Relaxed point defects in Pr3DyO6 (R-3)

Each is one defect in a periodic cell, named by the atoms that it adds and removes. Nearby atoms may have rearranged, and its site needn't be the most stable one. Unless it was free, the lattice is the bulk crystal's, which may come from another functional.

One O vacancy (Dy6O35Pr18, charge +2), loosely relaxed in r2SCAN:
59
Lattice="5.0285 -8.7097 0 -5.0285 -8.7097 0 0 0 -11.6954" pbc="T T T"
Dy 0.055 -0.142 -11.562
O -1.215 -13.264 -10.886
O 2.008 -11.878 -10.864
O -0.812 -9.781 -10.877
O 3.321 -8.469 -10.321
O -3.972 -7.35 -10.317
Pr 0.94 -8.136 -10.242
Pr -2.457 -5.482 -10.231
Pr 1.535 -3.867 -10.208
O 0.656 -1.633 -10.236
Dy 0 -11.639 -9.758
O 1.725 -6.072 -9.255
Pr -0.957 -15.119 -9.228
Pr 3.467 -10.729 -9.222
Pr -2.511 -9.05 -9.22
O -1.062 -7.198 -9.231
O -0.647 -4.205 -9.226
O 0.786 -13.492 -8.669
O -2.002 -11.384 -8.663
O 1.209 -10.026 -8.67
Dy 0.022 -5.825 -7.782
O 3.805 -10.336 -6.951
O -3.034 -8.978 -6.953
O -0.799 -15.574 -6.933
Pr 0.951 -13.937 -6.362
Pr -2.483 -11.31 -6.352
Pr 1.528 -9.649 -6.364
O -1.723 -5.58 -6.372
O 0.664 -7.434 -6.337
O 1.082 -4.473 -6.318
Dy -0.004 -0.017 -5.856
Pr -1.529 -7.81 -5.412
Pr -0.954 -3.509 -5.369
O -1.069 -13.001 -5.321
O 1.715 -11.87 -5.31
O -0.647 -10.027 -5.343
Pr 2.509 -6.168 -5.33
O 0.781 -1.867 -4.772
O 3.011 -8.503 -4.733
O -3.802 -7.11 -4.748
Dy -0.005 -11.624 -3.937
O -1.156 -7.326 -3.097
O -0.776 -3.921 -3.039
O 2.19 -6.105 -2.915
Pr 2.389 -8.496 -2.497
Pr -3.299 -6.668 -2.531
Pr 0.876 -2.227 -2.509
O 0.629 -13.254 -2.387
O -1.775 -11.303 -2.448
O 0.976 -10.26 -2.417
Dy 0.062 -5.757 -1.916
Pr -1.586 -13.371 -1.475
O 3.916 -9.928 -1.491
O -3.425 -8.776 -1.525
Pr 2.48 -11.959 -1.442
Pr -1.009 -9.248 -1.431
O 0.747 -7.672 -0.852
O -1.926 -5.528 -0.851
O 1.21 -4.096 -0.86

One O vacancy (Dy6O35Pr18), relaxed in r2SCAN:
59
Lattice="5.0285 -8.7097 0 -5.0285 -8.7097 0 0 0 -11.6954" pbc="T T T"
O -1.209 -13.18 -10.867
O -0.799 -9.754 -10.85
O 2.004 -11.85 -10.842
O 3.298 -8.472 -10.3
O -3.962 -7.33 -10.287
O 0.648 -1.596 -10.251
Pr 0.94 -8.13 -10.247
Pr -2.482 -5.458 -10.228
Pr 1.528 -3.808 -10.247
Dy 0.001 -11.598 -9.741
Pr -0.968 -15.102 -9.366
O 1.71 -6.041 -9.3
Pr 3.503 -10.67 -9.235
Pr -2.568 -9.033 -9.24
O -1.073 -7.176 -9.235
O -0.645 -4.186 -9.234
O 0.762 -13.477 -8.648
O -2.001 -11.353 -8.648
O 1.22 -10.004 -8.631
Dy 0.024 -5.812 -7.813
O 3.825 -10.362 -6.918
O -3.02 -8.995 -6.931
Pr 0.98 -13.898 -6.357
Pr -2.456 -11.297 -6.354
O -1.714 -5.576 -6.378
O 1.072 -4.44 -6.355
Pr 1.559 -9.603 -6.337
O 0.638 -7.398 -6.315
Dy 0.024 -0.076 -5.808
O 1.722 -11.855 -5.35
O -0.637 -10.01 -5.352
Pr -1.536 -7.796 -5.366
Pr -0.947 -3.522 -5.354
O -1.063 -13.014 -5.344
Pr 2.423 -6.116 -5.295
O -3.847 -7.095 -4.78
O 3.058 -8.441 -4.743
O 0.797 -1.882 -4.742
Dy 0.006 -11.615 -3.906
O -1.225 -7.411 -3.063
O 1.991 -6.061 -3.01
O -0.792 -3.968 -3.049
O 0.655 -13.221 -2.454
O -1.718 -11.384 -2.464
O 1.065 -10.25 -2.451
Pr -3.505 -6.726 -2.462
Pr 2.544 -8.379 -2.433
Pr 0.95 -2.337 -2.441
Dy -0.016 -5.815 -1.931
O -0.646 -15.813 -1.465
Pr -1.527 -13.592 -1.459
Pr 2.478 -11.953 -1.45
O 3.962 -10.086 -1.468
Pr -0.958 -9.305 -1.46
O -3.312 -8.958 -1.475
O 0.77 -7.677 -0.849
O -2.008 -5.563 -0.836
O 1.208 -4.199 -0.842
Dy -5.02 -8.72 -0.023

One O vacancy (Dy6O35Pr18, charge -2, atomic moments summing to 0.9 μB), relaxed in r2SCAN:
59
Lattice="5.0285 -8.7097 0 -5.0285 -8.7097 0 0 0 -11.6954" pbc="T T T"
O -1.217 -13.166 -10.881
O 1.988 -11.833 -10.851
O -0.819 -9.74 -10.849
O 3.249 -8.512 -10.467
O -3.958 -7.29 -10.403
O 0.661 -1.598 -10.318
Pr 0.932 -8.14 -10.224
Pr -2.513 -5.423 -10.202
Pr 1.549 -3.815 -10.235
Dy -0.03 -11.604 -9.744
O 1.688 -6.041 -9.315
Pr -0.943 -15.241 -9.189
Pr 3.53 -10.586 -9.206
Pr -2.667 -8.975 -9.169
O -1.107 -7.167 -9.22
O -0.645 -4.163 -9.224
O 0.751 -13.435 -8.636
O -2.028 -11.329 -8.639
O 1.203 -10.027 -8.631
Dy 0.021 -5.811 -7.817
O 3.831 -10.481 -6.881
O -2.927 -9.059 -6.848
Pr 1.591 -9.586 -6.35
O -1.711 -5.586 -6.375
O 1.088 -4.452 -6.376
Pr 0.966 -13.899 -6.35
Pr -2.439 -11.316 -6.321
O 0.607 -7.392 -6.298
Dy 0.004 -0.021 -5.983
Pr -1.535 -7.801 -5.352
O -1.063 -12.998 -5.264
O 1.751 -11.841 -5.286
O -0.604 -10.003 -5.309
Pr 2.436 -6.142 -5.328
Pr -0.936 -3.537 -5.348
O -3.838 -7.1 -4.778
O 0.811 -1.897 -4.761
O 3.06 -8.458 -4.727
Dy 0.035 -11.601 -3.888
O -1.211 -7.397 -3.046
O 2.001 -6.066 -2.995
O -0.776 -3.971 -3.028
Pr -3.491 -6.716 -2.477
Pr 0.964 -2.326 -2.475
O 0.681 -13.209 -2.424
O -1.703 -11.381 -2.436
O 1.067 -10.24 -2.4
Pr 2.553 -8.369 -2.438
Dy 0.001 -5.809 -1.915
O -0.627 -15.81 -1.528
O 3.985 -10.086 -1.521
O -3.304 -8.95 -1.524
Pr -1.513 -13.594 -1.442
Pr 2.5 -11.939 -1.431
Pr -0.958 -9.298 -1.433
O 0.756 -7.666 -0.834
O -1.988 -5.542 -0.817
O 1.22 -4.195 -0.842
Dy -5.015 -8.701 -0.054

One O vacancy (Dy6O35Pr18, charge -4), loosely relaxed in r2SCAN:
59
Lattice="5.0285 -8.7097 0 -5.0285 -8.7097 0 0 0 -11.6954" pbc="T T T"
Dy 0.009 -17.388 -11.583
O -1.262 -13.1 -10.841
O 1.961 -11.895 -10.824
O -0.724 -9.766 -10.822
Pr 1.003 -8.119 -10.311
Pr -2.517 -5.516 -10.309
Pr 1.51 -3.782 -10.296
O 3.33 -8.517 -10.076
O 0.666 -1.585 -10.134
O -3.958 -7.387 -10.029
Dy 0 -11.601 -9.727
O -1.032 -7.185 -9.39
O 1.714 -6.019 -9.379
O -0.671 -4.222 -9.39
Pr -0.979 -15.079 -9.253
Pr 3.506 -10.719 -9.199
Pr -2.509 -9.033 -9.186
O 0.738 -13.464 -8.668
O -1.977 -11.345 -8.618
O 1.228 -10.048 -8.637
Dy -0.001 -5.806 -7.917
O -0.8 -15.58 -6.942
O 3.829 -10.316 -6.935
O -3.031 -8.953 -6.919
O -1.792 -5.566 -6.657
O 0.69 -7.47 -6.616
O 1.089 -4.383 -6.6
Pr 0.907 -13.954 -6.372
Pr -2.494 -11.232 -6.324
Pr 1.566 -9.666 -6.348
Dy 5.02 -8.695 -5.675
O -1.135 -12.975 -5.332
O 1.73 -11.933 -5.325
O -0.595 -9.975 -5.334
Pr -1.391 -7.645 -5.305
Pr 2.294 -6.106 -5.288
Pr -0.894 -3.693 -5.28
O 2.869 -8.429 -4.811
O -3.675 -6.998 -4.838
O 0.787 -1.982 -4.798
Dy -0.007 -11.633 -3.907
O -1.312 -7.596 -2.974
O 2.18 -6.122 -2.929
O -0.82 -3.744 -2.938
O 0.591 -13.269 -2.476
O -1.762 -11.319 -2.513
O 1.105 -10.303 -2.462
Pr 2.651 -8.421 -2.489
Pr -3.537 -6.797 -2.515
Pr 0.871 -2.098 -2.447
Dy -0.002 -5.798 -2.158
Pr -1.565 -13.535 -1.416
Pr 2.466 -11.98 -1.424
Pr -0.916 -9.31 -1.431
O 3.888 -10.115 -1.126
O -3.222 -8.956 -1.12
O 0.765 -7.674 -0.871
O -1.962 -5.559 -0.874
O 1.203 -4.166 -0.876

One O vacancy (Dy6O35Pr18, charge -3, atomic moments summing to 0.4 μB), loosely relaxed in r2SCAN:
59
Lattice="5.0285 -8.7097 0 -5.0285 -8.7097 0 0 0 -11.6954" pbc="T T T"
O -0.785 -9.765 -10.855
O -1.207 -13.174 -10.836
O 2.005 -11.831 -10.83
O 3.259 -8.48 -10.473
O -3.933 -7.282 -10.496
O 0.66 -1.622 -10.432
Pr 0.92 -8.146 -10.257
Pr -2.484 -5.431 -10.225
Pr 1.549 -3.815 -10.25
Dy -0.016 -11.593 -9.608
Pr -0.927 -15.203 -9.268
O 1.698 -6.078 -9.32
Pr 3.589 -10.564 -9.197
Pr -2.736 -8.962 -9.151
O -1.117 -7.175 -9.224
O -0.617 -4.151 -9.218
O 0.814 -13.551 -8.723
O -2.134 -11.288 -8.718
O 1.303 -9.929 -8.687
Dy 0.023 -5.82 -7.828
O 3.747 -10.468 -6.852
O -2.864 -9.089 -6.82
Pr 0.895 -13.822 -6.388
Pr -2.304 -11.372 -6.376
O 0.618 -7.454 -6.375
O -1.712 -5.572 -6.396
O 1.113 -4.466 -6.394
Pr 1.488 -9.713 -6.349
Dy 0.04 -0.081 -5.957
Pr -1.546 -7.78 -5.368
Pr -0.922 -3.549 -5.35
Pr 2.413 -6.161 -5.326
O 1.767 -11.885 -5.16
O -1.109 -13.048 -5.065
O -0.618 -9.974 -5.144
O 3.024 -8.476 -4.781
O -3.866 -7.102 -4.798
O 0.823 -1.923 -4.77
Dy 0.023 -11.625 -3.813
O -1.224 -7.373 -3.062
O 2.002 -6.083 -2.987
O -0.761 -3.974 -3.04
Pr 2.541 -8.387 -2.48
Pr -3.496 -6.707 -2.496
Pr 0.976 -2.336 -2.486
O -1.704 -11.39 -2.352
O 0.683 -13.214 -2.337
O 1.067 -10.245 -2.34
Dy 0.002 -5.813 -1.937
O -0.644 -15.821 -1.565
O 3.986 -10.084 -1.564
O -3.312 -8.938 -1.57
Pr -1.516 -13.611 -1.415
Pr 2.507 -11.935 -1.399
Pr -0.969 -9.301 -1.419
O 0.755 -7.669 -0.86
O 1.217 -4.213 -0.854
O -1.97 -5.541 -0.84
Dy -5.021 -8.699 -0.091

One O vacancy (Dy6O35Pr18, charge -1, atomic moments summing to 0.4 μB), relaxed in r2SCAN:
59
Lattice="5.0285 -8.7097 0 -5.0285 -8.7097 0 0 0 -11.6954" pbc="T T T"
O -1.204 -13.177 -10.866
O -0.815 -9.752 -10.853
O 1.998 -11.829 -10.842
O 3.271 -8.48 -10.365
O -3.948 -7.287 -10.412
O 0.658 -1.604 -10.314
Pr 0.919 -8.138 -10.247
Pr -2.496 -5.433 -10.224
Pr 1.548 -3.809 -10.239
Dy -0.016 -11.59 -9.738
Pr -0.954 -15.157 -9.294
O 1.697 -6.059 -9.312
Pr 3.534 -10.625 -9.219
Pr -2.659 -8.986 -9.181
O -1.105 -7.171 -9.229
O -0.636 -4.166 -9.23
O 0.755 -13.464 -8.646
O -2.019 -11.329 -8.64
O 1.228 -9.999 -8.629
Dy 0.017 -5.814 -7.822
O 3.803 -10.405 -6.892
O -2.926 -9.041 -6.853
Pr 0.943 -13.911 -6.351
O -1.717 -5.592 -6.38
O 1.068 -4.445 -6.37
Pr -2.44 -11.314 -6.328
Pr 1.561 -9.614 -6.327
O 0.638 -7.406 -6.333
Dy 0.035 -0.068 -5.897
Pr -1.524 -7.794 -5.357
Pr -0.954 -3.537 -5.357
O -1.075 -13.001 -5.274
O 1.721 -11.868 -5.329
O -0.606 -10.009 -5.309
Pr 2.417 -6.12 -5.311
O 3.051 -8.446 -4.758
O -3.848 -7.106 -4.786
O 0.798 -1.904 -4.758
Dy 0.02 -11.618 -3.885
O -1.219 -7.403 -3.051
O 1.997 -6.061 -2.999
O -0.789 -3.974 -3.048
Pr 2.544 -8.374 -2.451
Pr -3.497 -6.723 -2.468
Pr 0.954 -2.337 -2.461
O 0.671 -13.219 -2.427
O -1.714 -11.388 -2.445
O 1.065 -10.247 -2.423
Dy -0.008 -5.812 -1.923
O -0.645 -15.816 -1.51
O 3.968 -10.084 -1.508
O -3.318 -8.958 -1.516
Pr -1.521 -13.599 -1.446
Pr 2.49 -11.942 -1.435
Pr -0.967 -9.306 -1.446
O 0.762 -7.677 -0.848
O -1.993 -5.544 -0.831
O 1.214 -4.199 -0.84
Dy -5.023 -8.707 -0.05

One O vacancy (Dy6O35Pr18, charge +1, atomic moments summing to 0.3 μB), relaxed in r2SCAN:
59
Lattice="5.0285 -8.7097 0 -5.0285 -8.7097 0 0 0 -11.6954" pbc="T T T"
O -1.195 -13.224 -10.861
O -0.777 -9.767 -10.852
O 2.011 -11.864 -10.831
O 3.318 -8.463 -10.265
O -3.954 -7.339 -10.27
O 0.657 -1.607 -10.253
Pr 0.954 -8.131 -10.244
Pr -2.465 -5.47 -10.233
Pr 1.528 -3.816 -10.24
Dy 0.018 -11.598 -9.739
Pr -0.946 -15.066 -9.398
Pr -2.544 -9.046 -9.257
Pr 3.513 -10.684 -9.242
O -1.054 -7.179 -9.231
O 1.744 -6.046 -9.244
O -0.633 -4.195 -9.228
O -1.988 -11.368 -8.654
O 0.755 -13.502 -8.627
O 1.228 -10.009 -8.628
Dy 0.03 -5.813 -7.801
O 3.834 -10.319 -6.924
O -3.039 -8.988 -6.947
Pr -2.444 -11.303 -6.374
Pr 1.026 -13.877 -6.336
Pr 1.55 -9.62 -6.336
O 0.662 -7.407 -6.318
O -1.693 -5.571 -6.35
O 1.075 -4.438 -6.326
Dy 0.062 -0.126 -5.76
O -1.046 -13.047 -5.385
O 1.732 -11.868 -5.358
O -0.64 -10.026 -5.369
Pr -1.524 -7.801 -5.366
Pr -0.935 -3.519 -5.339
Pr 2.407 -6.103 -5.246
O 3.075 -8.398 -4.777
O -3.857 -7.087 -4.803
O 0.806 -1.873 -4.723
Dy -0.002 -11.625 -3.904
O -1.228 -7.415 -3.07
O 1.972 -6.049 -3.021
O -0.787 -3.967 -3.043
O 0.651 -13.23 -2.465
O -1.718 -11.394 -2.473
O 1.069 -10.255 -2.481
Pr -3.506 -6.734 -2.462
Pr 2.545 -8.387 -2.436
Pr 0.951 -2.345 -2.412
Dy -0.028 -5.82 -1.921
O -0.656 -15.816 -1.451
Pr -1.529 -13.598 -1.46
O 3.953 -10.085 -1.46
Pr -0.954 -9.309 -1.465
O -3.31 -8.961 -1.465
Pr 2.473 -11.959 -1.449
O 0.783 -7.684 -0.853
O -2.016 -5.571 -0.839
O 1.212 -4.211 -0.833
Dy 0.011 -0.017 -0.018

One O vacancy (Dy6O35Pr18, charge +2), relaxed in HSE06:
59
Lattice="5.0285 -8.7097 0 -5.0285 -8.7097 0 0 0 -11.6954" pbc="T T T"
O -1.213 -13.196 -10.917
O 2.014 -11.898 -10.81
O -0.761 -9.751 -10.846
O 3.314 -8.459 -10.262
O -3.942 -7.337 -10.288
Pr 0.954 -8.136 -10.244
Pr -2.451 -5.483 -10.245
Pr 1.505 -3.794 -10.243
O 0.659 -1.608 -10.248
Dy 0.018 -11.572 -9.736
Pr -0.949 -14.999 -9.601
Pr -2.547 -9.032 -9.259
Pr 3.523 -10.675 -9.237
O -1.042 -7.172 -9.244
O 1.787 -6.041 -9.217
O -0.63 -4.19 -9.241
O -1.998 -11.344 -8.668
O 0.659 -13.588 -8.587
O 1.25 -10.018 -8.615
Dy 0.038 -5.802 -7.799
O 3.828 -10.265 -6.919
O -3.057 -9.008 -6.948
Pr -2.422 -11.321 -6.409
Pr 1.085 -13.823 -6.311
Pr 1.553 -9.597 -6.343
O 0.663 -7.397 -6.295
O -1.675 -5.551 -6.317
O 1.063 -4.414 -6.299
Dy 0.103 -0.195 -5.688
O -1.042 -13.11 -5.434
O 1.746 -11.86 -5.372
O -0.641 -10.03 -5.402
Pr -1.518 -7.798 -5.361
Pr -0.923 -3.52 -5.302
Pr 2.322 -6.059 -5.154
O 3.097 -8.293 -4.812
O -3.858 -7.065 -4.847
O 0.811 -1.909 -4.688
Dy -0.012 -11.612 -3.899
O -1.266 -7.403 -3.075
O 1.941 -6.055 -2.989
O -0.784 -3.951 -3.03
O 0.645 -13.226 -2.471
O -1.724 -11.387 -2.475
O 1.06 -10.245 -2.488
Pr -3.522 -6.724 -2.465
Pr 2.532 -8.391 -2.417
Pr 0.949 -2.357 -2.386
Dy -0.055 -5.818 -1.892
Pr -1.542 -13.577 -1.49
O 3.935 -10.082 -1.476
Pr -0.965 -9.304 -1.455
O -3.315 -8.962 -1.485
O -0.677 -15.797 -1.431
Pr 2.456 -11.951 -1.44
O 0.768 -7.704 -0.845
O -2.049 -5.55 -0.835
O 1.222 -4.206 -0.822
Dy 0.014 -0.035 -0.029

One O vacancy (Dy6O35Pr18, charge +1, atomic moments summing to 0.3 μB), relaxed in HSE06:
59
Lattice="5.0285 -8.7097 0 -5.0285 -8.7097 0 0 0 -11.6954" pbc="T T T"
O -1.215 -13.218 -10.873
O 2.02 -11.884 -10.832
O -0.771 -9.749 -10.849
O 3.312 -8.46 -10.268
O -3.954 -7.332 -10.273
Pr 0.952 -8.133 -10.25
Pr -2.461 -5.475 -10.243
Pr 1.52 -3.81 -10.25
O 0.658 -1.608 -10.244
Dy 0.017 -11.595 -9.74
Pr -0.953 -15.057 -9.443
O 1.744 -6.045 -9.27
Pr 3.519 -10.678 -9.236
Pr -2.552 -9.039 -9.249
O -1.056 -7.179 -9.247
O -0.634 -4.191 -9.244
O -1.999 -11.349 -8.656
O 0.737 -13.524 -8.625
O 1.25 -10.014 -8.625
Dy 0.032 -5.812 -7.805
O 3.818 -10.322 -6.921
O -3.027 -9.014 -6.942
Pr -2.435 -11.312 -6.384
Pr 1.033 -13.873 -6.343
Pr 1.556 -9.611 -6.343
O 0.657 -7.407 -6.304
O -1.695 -5.565 -6.34
O 1.074 -4.435 -6.312
Dy 0.066 -0.137 -5.752
O -1.048 -13.058 -5.386
O 1.734 -11.877 -5.369
O -0.635 -10.026 -5.378
Pr -1.52 -7.803 -5.359
Pr -0.933 -3.522 -5.326
Pr 2.388 -6.098 -5.226
O 3.069 -8.379 -4.764
O -3.833 -7.088 -4.802
O 0.798 -1.893 -4.716
Dy 0 -11.623 -3.898
O -1.249 -7.411 -3.072
O 1.977 -6.07 -3.017
O -0.773 -3.951 -3.043
O -1.718 -11.391 -2.456
O 1.069 -10.255 -2.459
Pr -3.509 -6.732 -2.464
O 0.652 -13.231 -2.449
Pr 2.543 -8.394 -2.43
Pr 0.957 -2.345 -2.414
Dy -0.028 -5.819 -1.917
O -0.659 -15.812 -1.459
Pr -1.528 -13.595 -1.463
O 3.954 -10.089 -1.471
Pr -0.956 -9.31 -1.452
O -3.306 -8.963 -1.476
Pr 2.474 -11.956 -1.443
O 0.77 -7.7 -0.849
O -2.024 -5.551 -0.84
O 1.233 -4.208 -0.835
Dy -5.015 -8.731 -0.022

One O vacancy (Dy6O35Pr18), relaxed in HSE06:
59
Lattice="5.0285 -8.7097 0 -5.0285 -8.7097 0 0 0 -11.6954" pbc="T T T"
O -1.23 -13.18 -10.874
O 2.013 -11.871 -10.844
O -0.788 -9.736 -10.849
O 3.297 -8.467 -10.287
Pr 0.941 -8.129 -10.254
O -3.962 -7.327 -10.278
Pr 1.523 -3.806 -10.257
Pr -2.479 -5.464 -10.24
O 0.65 -1.599 -10.24
Dy 0 -11.601 -9.744
Pr -0.972 -15.098 -9.385
O -1.074 -7.176 -9.25
O 1.71 -6.04 -9.322
O -0.646 -4.185 -9.252
Pr 3.509 -10.668 -9.228
Pr -2.571 -9.03 -9.23
O -2.01 -11.337 -8.65
O 0.754 -13.495 -8.647
O 1.242 -10.01 -8.63
Dy 0.025 -5.81 -7.815
O 3.809 -10.366 -6.916
O -3.009 -9.016 -6.929
Pr 0.989 -13.895 -6.366
Pr -2.452 -11.303 -6.366
O -1.716 -5.571 -6.366
Pr 1.563 -9.597 -6.345
O 0.635 -7.399 -6.304
O 1.071 -4.436 -6.344
Dy 0.026 -0.081 -5.802
O -1.064 -13.02 -5.353
O 1.724 -11.86 -5.359
O -0.635 -10.01 -5.363
Pr -1.529 -7.798 -5.361
Pr 2.406 -6.107 -5.281
Pr -0.948 -3.522 -5.347
O -3.82 -7.098 -4.776
O 3.046 -8.424 -4.736
O 0.79 -1.902 -4.735
Dy 0.005 -11.614 -3.904
O -1.245 -7.408 -3.066
O 1.997 -6.079 -3.01
O -0.778 -3.948 -3.05
Pr -3.507 -6.727 -2.464
O 0.655 -13.225 -2.441
O -1.721 -11.383 -2.449
O 1.065 -10.25 -2.433
Pr 2.543 -8.382 -2.435
Pr 0.953 -2.332 -2.442
Dy -0.017 -5.814 -1.933
O -0.648 -15.811 -1.47
Pr -1.528 -13.591 -1.457
O 3.961 -10.087 -1.475
Pr -0.961 -9.308 -1.45
O -3.309 -8.959 -1.479
Pr 2.477 -11.95 -1.445
O 0.755 -7.693 -0.847
O -2.017 -5.542 -0.84
O 1.227 -4.198 -0.845
Dy -5.02 -8.721 -0.021

One O vacancy (Dy6O35Pr18, charge -1, atomic moments summing to 0.4 μB), relaxed in HSE06:
59
Lattice="5.0285 -8.7097 0 -5.0285 -8.7097 0 0 0 -11.6954" pbc="T T T"
O -1.229 -13.169 -10.875
O -0.79 -9.736 -10.859
O 2.009 -11.859 -10.847
O -3.948 -7.287 -10.395
O 3.273 -8.479 -10.34
Pr 0.927 -8.136 -10.257
Pr 1.537 -3.805 -10.253
O 0.659 -1.604 -10.287
Pr -2.492 -5.448 -10.239
Dy -0.015 -11.592 -9.743
Pr -0.956 -15.157 -9.298
O 1.699 -6.058 -9.334
Pr 3.536 -10.627 -9.207
Pr -2.661 -8.983 -9.163
O -1.105 -7.175 -9.238
O -0.637 -4.167 -9.244
O 0.747 -13.485 -8.65
O -2.026 -11.32 -8.642
O 1.247 -10.002 -8.625
Dy 0.021 -5.813 -7.823
O 3.785 -10.4 -6.887
O -2.917 -9.055 -6.842
Pr 0.959 -13.919 -6.364
O -1.711 -5.583 -6.366
O 1.068 -4.441 -6.358
Pr -2.441 -11.316 -6.341
Pr 1.562 -9.606 -6.332
O 0.638 -7.405 -6.32
Dy 0.031 -0.058 -5.887
Pr -1.518 -7.795 -5.357
Pr -0.952 -3.531 -5.353
O -1.075 -13.005 -5.304
O 1.723 -11.875 -5.346
O -0.602 -10.009 -5.327
Pr 2.399 -6.111 -5.296
O -3.818 -7.101 -4.778
O 0.792 -1.918 -4.755
O 3.027 -8.43 -4.747
Dy 0.017 -11.62 -3.894
O -1.243 -7.402 -3.055
O -0.775 -3.951 -3.053
O 2.004 -6.082 -2.997
Pr 2.545 -8.379 -2.45
Pr -3.503 -6.728 -2.469
Pr 0.953 -2.328 -2.467
O 0.666 -13.226 -2.424
O -1.718 -11.385 -2.44
O 1.067 -10.249 -2.416
Dy -0.01 -5.81 -1.93
O -0.649 -15.812 -1.503
O 3.966 -10.089 -1.505
O -3.312 -8.96 -1.512
Pr -1.525 -13.592 -1.446
Pr 2.484 -11.944 -1.435
Pr -0.964 -9.312 -1.44
O 0.746 -7.689 -0.847
O -2.001 -5.526 -0.837
O 1.229 -4.197 -0.846
Dy -5.021 -8.711 -0.038

One O vacancy (Dy6O35Pr18, charge -2, atomic moments summing to 0.9 μB), relaxed in HSE06:
59
Lattice="5.0285 -8.7097 0 -5.0285 -8.7097 0 0 0 -11.6954" pbc="T T T"
O -1.239 -13.146 -10.897
O 1.997 -11.865 -10.859
O -0.789 -9.726 -10.857
O 3.249 -8.52 -10.448
O -3.96 -7.296 -10.377
O 0.664 -1.602 -10.291
Pr 0.942 -8.137 -10.239
Pr -2.509 -5.438 -10.219
Pr 1.547 -3.816 -10.249
Dy -0.023 -11.608 -9.743
O 1.692 -6.042 -9.332
Pr -0.938 -15.261 -9.164
Pr 3.537 -10.587 -9.193
Pr -2.668 -8.976 -9.156
O -1.108 -7.174 -9.224
O -0.646 -4.168 -9.239
O 0.749 -13.46 -8.635
O -2.032 -11.322 -8.638
O 1.23 -10.026 -8.627
Dy 0.024 -5.812 -7.818
O 3.81 -10.475 -6.874
O -2.921 -9.068 -6.844
Pr 0.985 -13.906 -6.363
Pr 1.589 -9.574 -6.351
O -1.706 -5.575 -6.36
O 1.086 -4.447 -6.363
Pr -2.446 -11.312 -6.331
O 0.604 -7.388 -6.277
Dy 5.024 -8.714 -5.983
Pr -1.53 -7.803 -5.351
O -1.062 -12.998 -5.301
O 1.75 -11.845 -5.304
O -0.607 -10.001 -5.322
Pr 2.417 -6.128 -5.312
Pr -0.939 -3.52 -5.349
O -3.806 -7.093 -4.77
O 0.805 -1.914 -4.754
O 3.034 -8.436 -4.716
Dy 0.031 -11.604 -3.9
O -1.236 -7.397 -3.051
O 2.009 -6.086 -2.992
O -0.764 -3.95 -3.036
Pr -3.498 -6.724 -2.48
Pr 0.961 -2.319 -2.481
O 0.677 -13.218 -2.423
O -1.709 -11.379 -2.433
O 1.069 -10.241 -2.397
Pr 2.555 -8.372 -2.44
Dy -0.003 -5.806 -1.924
O -0.63 -15.807 -1.521
O 3.982 -10.09 -1.522
O -3.3 -8.954 -1.521
Pr -1.516 -13.585 -1.439
Pr 2.492 -11.941 -1.431
Pr -0.956 -9.306 -1.427
O 0.738 -7.678 -0.837
O -1.997 -5.524 -0.826
O 1.233 -4.196 -0.847
Dy -5.014 -8.708 -0.042

One O vacancy (Dy6O35Pr18, charge -3, atomic moments summing to 0.4 μB), loosely relaxed in HSE06:
59
Lattice="5.0285 -8.7097 0 -5.0285 -8.7097 0 0 0 -11.6954" pbc="T T T"
O -1.229 -13.167 -10.859
O -0.758 -9.748 -10.869
O 2.021 -11.86 -10.843
O -3.933 -7.283 -10.482
O 3.26 -8.48 -10.45
O 0.658 -1.626 -10.409
Pr 0.924 -8.144 -10.264
Pr 1.542 -3.811 -10.26
Pr -2.478 -5.445 -10.236
Dy -0.013 -11.592 -9.616
Pr -0.927 -15.208 -9.267
O 1.696 -6.081 -9.338
Pr 3.598 -10.56 -9.181
O -1.123 -7.18 -9.221
O -0.616 -4.152 -9.225
Pr -2.757 -8.96 -9.122
O 0.81 -13.569 -8.742
O -2.142 -11.285 -8.727
O 1.324 -9.923 -8.689
Dy 0.026 -5.819 -7.824
O 3.731 -10.458 -6.842
O -2.847 -9.106 -6.797
Pr 0.909 -13.829 -6.413
Pr -2.31 -11.37 -6.397
Pr 1.492 -9.694 -6.356
O 0.623 -7.444 -6.352
O -1.703 -5.567 -6.373
O 1.108 -4.461 -6.372
Dy 0.043 -0.074 -5.944
Pr -1.533 -7.786 -5.362
Pr 2.401 -6.137 -5.303
Pr -0.935 -3.54 -5.343
O 1.762 -11.884 -5.201
O -0.609 -9.977 -5.177
O -1.107 -13.044 -5.115
O 3.007 -8.445 -4.753
O -3.827 -7.111 -4.78
O 0.798 -1.937 -4.749
Dy 0.021 -11.629 -3.842
O -1.244 -7.372 -3.063
O 2.004 -6.103 -2.98
O -0.747 -3.96 -3.044
Pr 2.546 -8.388 -2.472
Pr -3.498 -6.723 -2.495
Pr 0.967 -2.33 -2.489
O 0.678 -13.226 -2.353
O -1.71 -11.389 -2.365
O 1.071 -10.249 -2.351
Dy -0.003 -5.813 -1.934
O -0.645 -15.814 -1.55
O 3.978 -10.09 -1.555
O -3.305 -8.949 -1.562
Pr -1.519 -13.599 -1.42
Pr 2.493 -11.94 -1.4
Pr -0.961 -9.316 -1.412
O 0.736 -7.686 -0.857
O 1.236 -4.215 -0.856
O -1.98 -5.52 -0.843
Dy -5.018 -8.705 -0.076
